Relaxed point defects in Li2YPd2 (P4/mmm)

Each is one defect in a periodic cell, named by the atoms that it adds and removes. Nearby atoms may have rearranged, and its site needn't be the most stable one. Unless it was free, the lattice is the bulk crystal's, which may come from another functional.

One interstitial H atom (HLi4Pd4Y2), relaxed in r2SCAN with the lattice free:
11
Lattice="-3.8357 -3.8357 0.0003 -7.6714 0 0.0001 19.1785 -0.0004 -6.1699" pbc="T T T"
Pd 9.567 -1.993 -4.919
Pd 5.731 -1.993 -4.834
Li -0.023 -2.261 -3.128
H 1.896 -1.993 -3.128
Li 3.815 -1.724 -3.128
Li 6 -0.076 -3.128
Li 9.299 -0.074 -3.128
Pd -1.94 -1.993 -1.423
Pd 1.896 -1.993 -1.337
Y -3.858 -0.075 -0.043
Y -0.022 -0.075 -0.043
